Relaxed structures from a DFT study of an adlayer of NO on Si-terminated PtSi(011) (axes b < a < c)

They can include metastable forms and reference structures, such as a clean host or a free molecule. Learned potentials proposed many of the starting structures, and made any amorphous part.

A slab (N6O6Pt48Si48), relaxed in rev-vdW-DF2 with the first 48 atoms held:
108
Lattice="13.2958 0 0 -5.9615 11.8844 0 0 0 22.5" pbc="T T F"
Si 6.135 1.099 6
Si 12.101 1.52 6
Si 1.321 4.07 6
Si 7.286 4.491 6
Si -3.494 7.041 6
Si 2.472 7.462 6
Si 4.988 10.012 6
Si -2.342 10.433 6
Pt 3.877 0.831 6.859
Pt 8.06 2.352 6.859
Pt -0.938 3.802 6.859
Pt 3.245 5.323 6.859
Pt 7.544 6.773 6.859
Pt -1.569 8.294 6.859
Pt 2.729 9.744 6.859
Pt 6.912 11.265 6.859
Pt 10.164 0.376 7.21
Pt 1.167 1.826 7.21
Pt 5.35 3.347 7.21
Pt 9.648 4.797 7.21
Pt 0.535 6.318 7.21
Pt 4.834 7.768 7.21
Pt -4.279 9.289 7.21
Pt 0.019 10.739 7.21
Si 7.906 0.108 8.069
Si 10.422 2.658 8.069
Si 3.091 3.079 8.069
Si 5.607 5.629 8.069
Si -1.723 6.051 8.069
Si 0.793 8.601 8.069
Si 6.758 9.022 8.069
Si -4.021 11.572 8.069
Si 4.608 0.151 9.099
Si 7.124 2.701 9.099
Si -0.206 3.122 9.099
Si 2.31 5.672 9.099
Si 8.275 6.093 9.099
Si -2.505 8.643 9.099
Si 3.461 9.065 9.099
Si 5.977 11.615 9.099
Pt 0.567 0.984 9.958
Pt 4.866 2.433 9.958
Pt 9.049 3.955 9.958
Pt 0.051 5.405 9.958
Pt 4.234 6.926 9.958
Pt 8.533 8.376 9.958
Pt -0.58 9.897 9.958
Pt 3.719 11.347 9.958
Pt 6.957 0.468 10.225
Pt 1.52 7.901 10.248
Pt 11.185 1.946 10.284
Pt 2.12 3.449 10.332
Pt 6.356 4.929 10.318
Pt -2.691 6.395 10.293
Pt 5.788 9.376 10.322
Pt -3.27 10.866 10.322
Si 2.837 1.318 11.116
Si 8.939 1.655 11.052
Si -1.97 4.268 11.133
Si 4.111 4.652 11.138
Si 6.533 7.247 11.122
Si -0.709 7.586 11.13
Si 1.767 10.2 11.115
Si 7.798 10.561 11.115
Si 5.421 1.681 12.247
Si -0.41 1.22 12.263
Si 8.036 4.198 12.286
Si 0.683 4.685 12.278
Si 3.216 7.197 12.299
Si 9.231 7.554 12.314
Si -1.586 10.176 12.268
Si 4.418 10.564 12.252
Pt 10.602 0.973 12.947
Pt 0.383 11.371 12.867
Pt 7.774 1.901 13.031
Pt 5.716 3.961 13.007
Pt 5.193 8.376 13.034
Pt 1.442 2.507 13.073
Pt 0.889 6.995 13.097
Pt -3.829 9.847 13.068
Pt 3.541 0.512 13.175
Pt -1.258 3.476 13.229
Pt 3.013 4.976 13.191
Pt 9.969 5.349 13.183
Pt 7.295 6.445 13.178
Pt 2.536 9.427 13.227
Pt 6.768 10.855 13.169
Pt -1.749 7.896 13.26
Si 9.751 2.906 14.15
Si -0.996 5.724 14.146
Si 0.256 9.214 14.098
Si 3.453 2.721 14.485
Si 5.024 5.796 14.487
Si 7.179 8.652 14.493
Si -4.575 11.742 14.499
Si 2.274 11.706 14.541
N 9.883 0.536 14.921
N 1.249 1.604 15.012
N 5.102 3.328 14.972
N 4.958 7.538 14.984
N -4.489 9.264 15.033
O 9.686 1.877 15.533
N 2.06 10.189 15.462
O 0.671 9.743 15.647
O 2.505 2.003 15.706
O 4.929 4.61 15.704
O 6.206 7.931 15.688
O -4.693 10.563 15.722

A slab (N6O6Pt48Si48), relaxed in rev-vdW-DF2 with the first 48 atoms held:
108
Lattice="13.2958 0 0 -5.9615 11.8844 0 0 0 22.5" pbc="T T F"
Si 6.135 1.099 6
Si 12.101 1.52 6
Si 1.321 4.07 6
Si 7.286 4.491 6
Si -3.494 7.041 6
Si 2.472 7.462 6
Si 4.988 10.012 6
Si -2.342 10.433 6
Pt 3.877 0.831 6.859
Pt 8.06 2.352 6.859
Pt -0.938 3.802 6.859
Pt 3.245 5.323 6.859
Pt 7.544 6.773 6.859
Pt -1.569 8.294 6.859
Pt 2.729 9.744 6.859
Pt 6.912 11.265 6.859
Pt 10.164 0.376 7.21
Pt 1.167 1.826 7.21
Pt 5.35 3.347 7.21
Pt 9.648 4.797 7.21
Pt 0.535 6.318 7.21
Pt 4.834 7.768 7.21
Pt -4.279 9.289 7.21
Pt 0.019 10.739 7.21
Si 7.906 0.108 8.069
Si 10.422 2.658 8.069
Si 3.091 3.079 8.069
Si 5.607 5.629 8.069
Si -1.723 6.051 8.069
Si 0.793 8.601 8.069
Si 6.758 9.022 8.069
Si -4.021 11.572 8.069
Si 4.608 0.151 9.099
Si 7.124 2.701 9.099
Si -0.206 3.122 9.099
Si 2.31 5.672 9.099
Si 8.275 6.093 9.099
Si -2.505 8.643 9.099
Si 3.461 9.065 9.099
Si 5.977 11.615 9.099
Pt 0.567 0.984 9.958
Pt 4.866 2.433 9.958
Pt 9.049 3.955 9.958
Pt 0.051 5.405 9.958
Pt 4.234 6.926 9.958
Pt 8.533 8.376 9.958
Pt -0.58 9.897 9.958
Pt 3.719 11.347 9.958
Pt 2.135 3.459 10.249
Pt 5.802 9.401 10.249
Pt 6.941 0.466 10.332
Pt 11.176 1.943 10.318
Pt 6.324 4.91 10.27
Pt -2.688 6.408 10.331
Pt 1.547 7.885 10.317
Pt -3.304 10.853 10.27
Si 2.882 1.292 11.013
Si 6.549 7.234 11.013
Si 8.946 1.651 11.129
Si -1.955 4.271 11.128
Si -0.683 7.593 11.129
Si 1.712 10.213 11.128
Si 4.098 4.632 11.17
Si 7.765 10.574 11.169
Si -0.422 1.262 12.263
Si 5.508 1.598 12.275
Si 8.022 4.122 12.261
Si 0.715 4.661 12.282
Si 3.245 7.204 12.263
Si 9.175 7.541 12.275
Si -1.606 10.064 12.261
Si 4.383 10.603 12.282
Pt 1.556 2.488 12.921
Pt 5.223 8.43 12.921
Pt 3.521 0.327 13.044
Pt 9.969 5.385 13.027
Pt 7.188 6.27 13.045
Pt 0.34 11.328 13.026
Pt 10.61 0.961 13.069
Pt 5.607 3.841 13.087
Pt 0.981 6.903 13.069
Pt -4.022 9.783 13.087
Pt 7.866 1.923 13.185
Pt -1.185 3.483 13.183
Pt -1.763 7.865 13.185
Pt 2.482 9.425 13.183
Pt 3.095 4.994 13.313
Pt 6.762 10.936 13.313
Si 3.668 2.685 14.082
Si 7.334 8.628 14.082
Si 1.404 0.405 14.277
Si 5.07 6.348 14.277
Si 9.852 2.815 14.496
Si -1.33 5.667 14.489
Si 0.224 8.758 14.496
Si 2.337 11.609 14.488
N 9.929 0.355 15.025
N 9.736 4.563 14.98
N 0.3 6.298 15.025
N 0.107 10.505 14.98
N 2.941 0.514 15.271
N 6.606 6.457 15.271
O 3.47 1.826 15.546
O 7.135 7.769 15.547
O 9.737 1.648 15.729
O -2.318 4.963 15.687
O 0.108 7.591 15.729
O 1.349 10.905 15.686

A slab (N8O8Pt48Si48), relaxed in rev-vdW-DF2 with the first 48 atoms held:
112
Lattice="13.2958 0 0 -5.9615 11.8844 0 0 0 22.5" pbc="T T F"
Si 6.135 1.099 6
Si 12.101 1.52 6
Si 1.321 4.07 6
Si 7.286 4.491 6
Si -3.494 7.041 6
Si 2.472 7.462 6
Si 4.988 10.012 6
Si -2.342 10.433 6
Pt 3.877 0.831 6.859
Pt 8.06 2.352 6.859
Pt -0.938 3.802 6.859
Pt 3.245 5.323 6.859
Pt 7.544 6.773 6.859
Pt -1.569 8.294 6.859
Pt 2.729 9.744 6.859
Pt 6.912 11.265 6.859
Pt 10.164 0.376 7.21
Pt 1.167 1.826 7.21
Pt 5.35 3.347 7.21
Pt 9.648 4.797 7.21
Pt 0.535 6.318 7.21
Pt 4.834 7.768 7.21
Pt -4.279 9.289 7.21
Pt 0.019 10.739 7.21
Si 7.906 0.108 8.069
Si 10.422 2.658 8.069
Si 3.091 3.079 8.069
Si 5.607 5.629 8.069
Si -1.723 6.051 8.069
Si 0.793 8.601 8.069
Si 6.758 9.022 8.069
Si -4.021 11.572 8.069
Si 4.608 0.151 9.099
Si 7.124 2.701 9.099
Si -0.206 3.122 9.099
Si 2.31 5.672 9.099
Si 8.275 6.093 9.099
Si -2.505 8.643 9.099
Si 3.461 9.065 9.099
Si 5.977 11.615 9.099
Pt 0.567 0.984 9.958
Pt 4.866 2.433 9.958
Pt 9.049 3.955 9.958
Pt 0.051 5.405 9.958
Pt 4.234 6.926 9.958
Pt 8.533 8.376 9.958
Pt -0.58 9.897 9.958
Pt 3.719 11.347 9.958
Pt 6.938 0.467 10.323
Pt 11.177 1.953 10.324
Pt 2.123 3.438 10.324
Pt 6.362 4.924 10.323
Pt -2.692 6.409 10.324
Pt 1.548 7.896 10.323
Pt 5.79 9.38 10.323
Pt -3.267 10.867 10.324
Si 2.858 1.311 11.115
Si 8.946 1.657 11.115
Si -1.955 4.281 11.114
Si 4.13 4.629 11.115
Si 6.525 7.253 11.114
Si -0.684 7.599 11.115
Si 1.711 10.224 11.116
Si 7.798 10.57 11.115
Si -0.409 1.214 12.262
Si 5.51 1.663 12.262
Si 8.072 4.184 12.262
Si 0.694 4.635 12.262
Si 3.258 7.156 12.263
Si 9.176 7.606 12.262
Si -1.556 10.127 12.262
Si 4.363 10.577 12.262
Pt 10.593 0.955 13.04
Pt 1.492 2.468 13.039
Pt 5.777 3.925 13.037
Pt 9.973 5.439 13.04
Pt 0.963 6.896 13.038
Pt 5.16 8.409 13.039
Pt -3.852 9.867 13.039
Pt 0.346 11.379 13.037
Pt 3.6 0.508 13.16
Pt 7.896 1.959 13.16
Pt -1.215 3.481 13.161
Pt 3.082 4.932 13.162
Pt 7.266 6.451 13.16
Pt -1.732 7.903 13.161
Pt 2.454 9.421 13.161
Pt 6.749 10.873 13.161
Si 3.486 2.683 14.485
Si 9.891 2.832 14.485
Si -1.33 5.657 14.485
Si 5.078 5.803 14.485
Si 7.152 8.626 14.485
Si 0.263 8.774 14.485
Si 2.338 11.598 14.485
Si -4.55 11.746 14.485
N 9.924 0.357 14.992
N 1.259 1.602 14.991
N 5.11 3.328 14.99
N 9.739 4.573 14.991
N 0.295 6.299 14.991
N 4.926 7.544 14.991
N -4.519 9.27 14.991
N 0.111 10.515 14.99
O 9.722 1.651 15.696
O 2.506 2.001 15.696
O 4.908 4.622 15.695
O -2.309 4.972 15.695
O 0.092 7.593 15.696
O 6.173 7.942 15.696
O -4.722 10.564 15.696
O 1.359 10.915 15.695

A slab (N8O8Pt48Si48), relaxed in rev-vdW-DF2 with the first 48 atoms held:
112
Lattice="13.2958 0 0 -5.9615 11.8844 0 0 0 22.5" pbc="T T F"
Si 6.135 1.099 6
Si 12.101 1.52 6
Si 1.321 4.07 6
Si 7.286 4.491 6
Si -3.494 7.041 6
Si 2.472 7.462 6
Si 4.988 10.012 6
Si -2.342 10.433 6
Pt 3.877 0.831 6.859
Pt 8.06 2.352 6.859
Pt -0.938 3.802 6.859
Pt 3.245 5.323 6.859
Pt 7.544 6.773 6.859
Pt -1.569 8.294 6.859
Pt 2.729 9.744 6.859
Pt 6.912 11.265 6.859
Pt 10.164 0.376 7.21
Pt 1.167 1.826 7.21
Pt 5.35 3.347 7.21
Pt 9.648 4.797 7.21
Pt 0.535 6.318 7.21
Pt 4.834 7.768 7.21
Pt -4.279 9.289 7.21
Pt 0.019 10.739 7.21
Si 7.906 0.108 8.069
Si 10.422 2.658 8.069
Si 3.091 3.079 8.069
Si 5.607 5.629 8.069
Si -1.723 6.051 8.069
Si 0.793 8.601 8.069
Si 6.758 9.022 8.069
Si -4.021 11.572 8.069
Si 4.608 0.151 9.099
Si 7.124 2.701 9.099
Si -0.206 3.122 9.099
Si 2.31 5.672 9.099
Si 8.275 6.093 9.099
Si -2.505 8.643 9.099
Si 3.461 9.065 9.099
Si 5.977 11.615 9.099
Pt 0.567 0.984 9.958
Pt 4.866 2.433 9.958
Pt 9.049 3.955 9.958
Pt 0.051 5.405 9.958
Pt 4.234 6.926 9.958
Pt 8.533 8.376 9.958
Pt -0.58 9.897 9.958
Pt 3.719 11.347 9.958
Pt 6.946 0.473 10.312
Pt 11.169 1.976 10.35
Pt 2.124 3.44 10.332
Pt 6.371 4.921 10.32
Pt -2.684 6.404 10.265
Pt 1.551 7.899 10.327
Pt 5.789 9.37 10.32
Pt -3.267 10.87 10.331
Si 2.863 1.316 11.115
Si 8.922 1.683 11.128
Si 4.145 4.625 11.126
Si 6.522 7.241 11.11
Si -0.688 7.577 11.084
Si 1.701 10.231 11.124
Si 7.792 10.572 11.109
Si -1.959 4.306 11.198
Si -0.417 1.179 12.241
Si 9.131 7.662 12.244
Si -1.553 10.246 12.239
Si 4.351 10.508 12.229
Si 5.539 1.699 12.266
Si 0.657 4.593 12.266
Si 3.227 7.125 12.259
Si 8.16 4.249 12.356
Pt 10.559 0.87 12.981
Pt 1.48 2.442 13.034
Pt 10.105 5.649 12.992
Pt 0.902 6.864 13.013
Pt 5.148 8.372 13.024
Pt 0.376 11.46 13.04
Pt 5.819 3.932 13.063
Pt -1.69 8.082 13.095
Pt -3.862 9.893 13.06
Pt 3.607 0.544 13.169
Pt 7.974 2.022 13.213
Pt 3.065 4.906 13.165
Pt 7.254 6.446 13.158
Pt 2.423 9.369 13.162
Pt 6.74 10.849 13.159
Pt -1.239 3.375 13.266
Si 0.261 8.855 14.43
Si 3.49 2.708 14.489
Si 5.043 5.78 14.492
Si 7.149 8.634 14.484
Si 2.339 11.489 14.489
Si -4.561 11.751 14.504
Si 10.07 2.725 14.631
Si -1.361 5.312 14.607
N 9.939 0.214 14.921
N 0.04 6.381 14.89
N 1.255 1.608 14.997
N 5.122 3.321 15.012
N 4.926 7.525 14.976
N -4.521 9.276 15.007
N 0.085 10.569 14.999
N 10.261 5.367 15.227
O 9.723 4.094 15.571
O -0.159 7.657 15.594
O 9.841 1.444 15.714
O 2.498 2.023 15.693
O 4.92 4.615 15.72
O 6.167 7.931 15.685
O -4.731 10.567 15.713
O 1.332 10.93 15.73

A slab (N8O8Pt48Si48), relaxed in rev-vdW-DF2 with the first 48 atoms held:
112
Lattice="13.2958 0 0 -5.9615 11.8844 0 0 0 22.5" pbc="T T F"
Si 6.135 1.099 6
Si 12.101 1.52 6
Si 1.321 4.07 6
Si 7.286 4.491 6
Si -3.494 7.041 6
Si 2.472 7.462 6
Si 4.988 10.012 6
Si -2.342 10.433 6
Pt 3.877 0.831 6.859
Pt 8.06 2.352 6.859
Pt -0.938 3.802 6.859
Pt 3.245 5.323 6.859
Pt 7.544 6.773 6.859
Pt -1.569 8.294 6.859
Pt 2.729 9.744 6.859
Pt 6.912 11.265 6.859
Pt 10.164 0.376 7.21
Pt 1.167 1.826 7.21
Pt 5.35 3.347 7.21
Pt 9.648 4.797 7.21
Pt 0.535 6.318 7.21
Pt 4.834 7.768 7.21
Pt -4.279 9.289 7.21
Pt 0.019 10.739 7.21
Si 7.906 0.108 8.069
Si 10.422 2.658 8.069
Si 3.091 3.079 8.069
Si 5.607 5.629 8.069
Si -1.723 6.051 8.069
Si 0.793 8.601 8.069
Si 6.758 9.022 8.069
Si -4.021 11.572 8.069
Si 4.608 0.151 9.099
Si 7.124 2.701 9.099
Si -0.206 3.122 9.099
Si 2.31 5.672 9.099
Si 8.275 6.093 9.099
Si -2.505 8.643 9.099
Si 3.461 9.065 9.099
Si 5.977 11.615 9.099
Pt 0.567 0.984 9.958
Pt 4.866 2.433 9.958
Pt 9.049 3.955 9.958
Pt 0.051 5.405 9.958
Pt 4.234 6.926 9.958
Pt 8.533 8.376 9.958
Pt -0.58 9.897 9.958
Pt 3.719 11.347 9.958
Pt -3.275 10.898 10.211
Pt 6.937 0.469 10.324
Pt 11.178 1.952 10.327
Pt 2.125 3.431 10.302
Pt 6.369 4.931 10.324
Pt -2.703 6.417 10.316
Pt 1.536 7.89 10.318
Pt 5.826 9.369 10.345
Si 2.861 1.292 11.109
Si 8.951 1.656 11.126
Si -1.97 4.29 11.124
Si 4.134 4.621 11.086
Si -0.698 7.591 11.108
Si 1.724 10.223 11.11
Si 6.589 7.24 11.179
Si 7.79 10.581 11.166
Si 3.198 7.13 12.211
Si 4.387 10.559 12.249
Si -0.421 1.135 12.272
Si 5.537 1.659 12.254
Si 8.046 4.233 12.276
Si 0.671 4.598 12.25
Si -1.484 10.104 12.261
Si 9.134 7.667 12.393
Pt -3.773 9.953 12.868
Pt 10.599 0.926 13.044
Pt 1.497 2.422 12.979
Pt 5.763 3.922 13.012
Pt 9.954 5.472 13.042
Pt 0.93 6.87 13.016
Pt 5.115 8.372 12.98
Pt 0.383 11.381 13.047
Pt 3.053 4.892 13.111
Pt 3.655 0.495 13.15
Pt 7.898 1.986 13.16
Pt -1.231 3.44 13.157
Pt -1.737 7.886 13.167
Pt 2.452 9.398 13.151
Pt 7.227 6.475 13.32
Pt 6.86 10.841 13.322
Si 3.499 2.622 14.444
Si 9.882 2.84 14.472
Si -1.326 5.589 14.467
Si 5.001 5.754 14.462
Si 0.274 8.773 14.468
Si 2.36 11.582 14.489
Si -4.439 11.693 14.484
Si 6.864 8.402 14.848
N 1.268 1.566 14.912
N 4.563 7.46 14.859
N 9.934 0.356 14.999
N 5.079 3.315 14.976
N 9.727 4.578 14.99
N 0.277 6.287 14.965
N 0.128 10.511 14.996
N 7.194 10.068 15.336
O 9.717 1.655 15.684
O 2.47 2.027 15.655
O 4.825 4.594 15.688
O -2.325 4.981 15.698
O 0.074 7.582 15.67
O 1.376 10.903 15.7
O 5.504 8.019 15.801
O -4.892 10.644 15.783

A slab (N8O8Pt48Si48), relaxed in rev-vdW-DF2 with the first 48 atoms held:
112
Lattice="13.2958 0 0 -5.9615 11.8844 0 0 0 22.5" pbc="T T F"
Si 6.135 1.099 6
Si 12.101 1.52 6
Si 1.321 4.07 6
Si 7.286 4.491 6
Si -3.494 7.041 6
Si 2.472 7.462 6
Si 4.988 10.012 6
Si -2.342 10.433 6
Pt 3.877 0.831 6.859
Pt 8.06 2.352 6.859
Pt -0.938 3.802 6.859
Pt 3.245 5.323 6.859
Pt 7.544 6.773 6.859
Pt -1.569 8.294 6.859
Pt 2.729 9.744 6.859
Pt 6.912 11.265 6.859
Pt 10.164 0.376 7.21
Pt 1.167 1.826 7.21
Pt 5.35 3.347 7.21
Pt 9.648 4.797 7.21
Pt 0.535 6.318 7.21
Pt 4.834 7.768 7.21
Pt -4.279 9.289 7.21
Pt 0.019 10.739 7.21
Si 7.906 0.108 8.069
Si 10.422 2.658 8.069
Si 3.091 3.079 8.069
Si 5.607 5.629 8.069
Si -1.723 6.051 8.069
Si 0.793 8.601 8.069
Si 6.758 9.022 8.069
Si -4.021 11.572 8.069
Si 4.608 0.151 9.099
Si 7.124 2.701 9.099
Si -0.206 3.122 9.099
Si 2.31 5.672 9.099
Si 8.275 6.093 9.099
Si -2.505 8.643 9.099
Si 3.461 9.065 9.099
Si 5.977 11.615 9.099
Pt 0.567 0.984 9.958
Pt 4.866 2.433 9.958
Pt 9.049 3.955 9.958
Pt 0.051 5.405 9.958
Pt 4.234 6.926 9.958
Pt 8.533 8.376 9.958
Pt -0.58 9.897 9.958
Pt 3.719 11.347 9.958
Pt 6.949 0.468 10.268
Pt 11.175 1.98 10.347
Pt 2.122 3.429 10.329
Pt 6.371 4.925 10.327
Pt -2.68 6.41 10.268
Pt 1.546 7.922 10.347
Pt 5.79 9.371 10.329
Pt -3.257 10.867 10.327
Si 2.856 1.304 11.108
Si 8.922 1.655 11.098
Si 4.136 4.629 11.12
Si 6.523 7.247 11.108
Si -0.707 7.597 11.098
Si 7.804 10.571 11.12
Si -1.966 4.312 11.203
Si 1.701 10.255 11.203
Si -0.438 1.142 12.241
Si 5.482 1.744 12.242
Si 0.656 4.521 12.231
Si 3.229 7.085 12.241
Si 9.15 7.686 12.241
Si 4.323 10.463 12.231
Si 8.169 4.371 12.314
Si -1.46 10.313 12.314
Pt 10.509 0.837 12.948
Pt 0.881 6.779 12.948
Pt 1.472 2.404 13.034
Pt 10.156 5.708 13.001
Pt 5.139 8.346 13.034
Pt 0.527 11.65 13.001
Pt 8.018 2.204 13.147
Pt 5.81 3.952 13.069
Pt -1.61 8.146 13.148
Pt -3.818 9.894 13.069
Pt 3.592 0.536 13.161
Pt 3.067 4.879 13.172
Pt 7.259 6.478 13.161
Pt 6.734 10.821 13.172
Pt -1.261 3.318 13.251
Pt 2.406 9.261 13.251
Si 3.497 2.715 14.494
Si 5.033 5.77 14.517
Si 7.164 8.657 14.494
Si -4.595 11.712 14.517
Si 10.014 2.767 14.572
Si -1.334 5.213 14.618
Si 0.385 8.71 14.572
Si 2.334 11.155 14.619
N 9.719 0.287 14.837
N 0.09 6.229 14.838
N 1.278 1.572 14.993
N 5.141 3.31 15.019
N 4.945 7.514 14.993
N -4.487 9.252 15.019
N 10.3 5.37 15.226
N 0.671 11.312 15.226
O 9.697 4.12 15.547
O 0.068 10.062 15.547
O 9.625 1.493 15.638
O -0.003 7.435 15.639
O 2.522 1.985 15.689
O 4.944 4.596 15.74
O 6.189 7.927 15.689
O -4.684 10.538 15.74

A slab (N9O9Pt48Si48), relaxed in rev-vdW-DF2 with the first 48 atoms held:
114
Lattice="13.2958 0 0 -5.9615 11.8844 0 0 0 22.5" pbc="T T F"
Si 6.135 1.099 6
Si 12.101 1.52 6
Si 1.321 4.07 6
Si 7.286 4.491 6
Si -3.494 7.041 6
Si 2.472 7.462 6
Si 4.988 10.012 6
Si -2.342 10.433 6
Pt 3.877 0.831 6.859
Pt 8.06 2.352 6.859
Pt -0.938 3.802 6.859
Pt 3.245 5.323 6.859
Pt 7.544 6.773 6.859
Pt -1.569 8.294 6.859
Pt 2.729 9.744 6.859
Pt 6.912 11.265 6.859
Pt 10.164 0.376 7.21
Pt 1.167 1.826 7.21
Pt 5.35 3.347 7.21
Pt 9.648 4.797 7.21
Pt 0.535 6.318 7.21
Pt 4.834 7.768 7.21
Pt -4.279 9.289 7.21
Pt 0.019 10.739 7.21
Si 7.906 0.108 8.069
Si 10.422 2.658 8.069
Si 3.091 3.079 8.069
Si 5.607 5.629 8.069
Si -1.723 6.051 8.069
Si 0.793 8.601 8.069
Si 6.758 9.022 8.069
Si -4.021 11.572 8.069
Si 4.608 0.151 9.099
Si 7.124 2.701 9.099
Si -0.206 3.122 9.099
Si 2.31 5.672 9.099
Si 8.275 6.093 9.099
Si -2.505 8.643 9.099
Si 3.461 9.065 9.099
Si 5.977 11.615 9.099
Pt 0.567 0.984 9.958
Pt 4.866 2.433 9.958
Pt 9.049 3.955 9.958
Pt 0.051 5.405 9.958
Pt 4.234 6.926 9.958
Pt 8.533 8.376 9.958
Pt -0.58 9.897 9.958
Pt 3.719 11.347 9.958
Pt 6.93 0.47 10.334
Pt 11.18 1.98 10.269
Pt 2.129 3.432 10.317
Pt 6.357 4.894 10.27
Pt -2.689 6.422 10.328
Pt 5.82 9.359 10.323
Pt 1.549 7.91 10.352
Pt -3.291 10.868 10.367
Si 2.872 1.305 11.123
Si 8.909 1.682 11.082
Si -1.949 4.295 11.127
Si 4.14 4.614 11.079
Si 6.574 7.226 11.115
Si -0.699 7.619 11.131
Si 1.697 10.251 11.133
Si 7.772 10.569 11.225
Si -0.408 1.239 12.224
Si 8.095 4.197 12.236
Si 0.691 4.608 12.232
Si 4.412 10.501 12.173
Si 5.532 1.534 12.251
Si 3.295 7.107 12.251
Si 9.124 7.638 12.349
Si -1.586 10.158 12.335
Pt 10.543 0.959 12.844
Pt 1.515 2.482 13.017
Pt 5.825 3.777 13.009
Pt 10.011 5.486 13.049
Pt 0.974 6.843 13.004
Pt 5.299 8.324 13.002
Pt 3.137 4.88 13.143
Pt 7.274 6.289 13.1
Pt 2.533 9.305 13.099
Pt 0.457 11.317 13.066
Pt 3.575 0.458 13.182
Pt 8.011 2.034 13.231
Pt -1.216 3.45 13.181
Pt -1.722 7.942 13.196
Pt -3.971 9.877 13.162
Pt 6.654 10.995 13.27
Si 5.099 5.633 14.431
N 9.156 0.677 14.485
Si 3.527 2.627 14.482
Si 10.053 2.953 14.495
Si -1.301 5.628 14.497
Si 0.326 8.712 14.478
Si -4.513 11.879 14.544
N 5.036 7.372 14.87
Si 2.977 10.81 14.898
N 1.245 1.727 15.002
N 5.163 3.206 14.993
N 9.746 4.652 15.048
N 0.337 6.248 14.967
N 0.351 10.437 15.01
Si 6.709 9.187 15.101
N 8.473 9.478 15.176
N 5.726 10.611 15.406
O 9.615 1.615 15.529
O 2.481 2.123 15.718
O 5.012 4.51 15.693
O -2.303 5.074 15.746
O 0.204 7.531 15.693
O 6.234 7.709 15.712
O 4.361 10.314 15.71
O 1.564 10.664 15.813
O -4.7 10.809 15.835

A slab (N9O9Pt48Si48), relaxed in rev-vdW-DF2 with the first 48 atoms held:
114
Lattice="13.2958 0 0 -5.9615 11.8844 0 0 0 22.5" pbc="T T F"
Si 6.135 1.099 6
Si 12.101 1.52 6
Si 1.321 4.07 6
Si 7.286 4.491 6
Si -3.494 7.041 6
Si 2.472 7.462 6
Si 4.988 10.012 6
Si -2.342 10.433 6
Pt 3.877 0.831 6.859
Pt 8.06 2.352 6.859
Pt -0.938 3.802 6.859
Pt 3.245 5.323 6.859
Pt 7.544 6.773 6.859
Pt -1.569 8.294 6.859
Pt 2.729 9.744 6.859
Pt 6.912 11.265 6.859
Pt 10.164 0.376 7.21
Pt 1.167 1.826 7.21
Pt 5.35 3.347 7.21
Pt 9.648 4.797 7.21
Pt 0.535 6.318 7.21
Pt 4.834 7.768 7.21
Pt -4.279 9.289 7.21
Pt 0.019 10.739 7.21
Si 7.906 0.108 8.069
Si 10.422 2.658 8.069
Si 3.091 3.079 8.069
Si 5.607 5.629 8.069
Si -1.723 6.051 8.069
Si 0.793 8.601 8.069
Si 6.758 9.022 8.069
Si -4.021 11.572 8.069
Si 4.608 0.151 9.099
Si 7.124 2.701 9.099
Si -0.206 3.122 9.099
Si 2.31 5.672 9.099
Si 8.275 6.093 9.099
Si -2.505 8.643 9.099
Si 3.461 9.065 9.099
Si 5.977 11.615 9.099
Pt 0.567 0.984 9.958
Pt 4.866 2.433 9.958
Pt 9.049 3.955 9.958
Pt 0.051 5.405 9.958
Pt 4.234 6.926 9.958
Pt 8.533 8.376 9.958
Pt -0.58 9.897 9.958
Pt 3.719 11.347 9.958
Pt 11.166 2.001 10.199
Pt -2.668 6.43 10.214
Pt 2.138 3.429 10.323
Pt 6.366 4.892 10.26
Pt 1.544 7.909 10.322
Pt 5.808 9.359 10.313
Pt 6.931 0.474 10.353
Pt -3.297 10.86 10.368
Si 2.884 1.299 11.133
Si 8.888 1.724 11.142
Si -1.945 4.282 11.096
Si 4.155 4.606 11.114
Si 6.571 7.219 11.094
Si -0.715 7.606 11.121
Si 1.691 10.247 11.108
Si 7.762 10.563 11.216
Si -0.357 1.241 12.223
Si 0.671 4.583 12.211
Si 4.383 10.507 12.229
Si 5.561 1.479 12.274
Si 3.25 7.088 12.254
Si -1.651 10.126 12.325
Si 8.173 4.035 12.421
Si 9.022 7.64 12.371
Pt 10.634 0.976 12.742
Pt 10.007 5.481 12.864
Pt 1.531 2.474 13.024
Pt 5.842 3.722 12.976
Pt 0.906 6.86 12.963
Pt 5.277 8.288 12.951
Pt 7.235 6.2 13.059
Pt -1.874 7.897 13.144
Pt 2.5 9.29 13.053
Pt 0.408 11.215 13.077
Pt 3.583 0.439 13.193
Pt -1.22 3.536 13.17
Pt 3.092 4.874 13.157
Pt -4.039 9.882 13.197
Pt 6.626 10.957 13.253
Pt 8.081 1.807 13.365
Si 5.066 5.592 14.395
Si 1.44 0.025 14.55
Si 3.548 2.63 14.479
Si -1.471 5.569 14.485
Si 0.005 8.527 14.492
Si 10.144 2.164 14.722
N 5.065 7.334 14.809
N 0.215 6.138 14.851
N 1.252 1.756 15.013
N 5.197 3.176 14.973
N 0.259 10.202 14.963
Si 2.768 10.769 14.965
N 8.357 0.602 15.11
Si 6.625 9.252 15.123
N 11.347 3.289 15.18
N 8.393 9.528 15.22
N 5.565 10.623 15.434
O 4.213 10.227 15.646
O 2.504 2.127 15.717
O 5.073 4.48 15.67
O 0.102 7.358 15.698
O 6.213 7.724 15.663
O -2.046 4.579 15.781
O 1.472 10.099 15.816
O 9.422 1.261 15.908
O -4.769 10.863 15.852
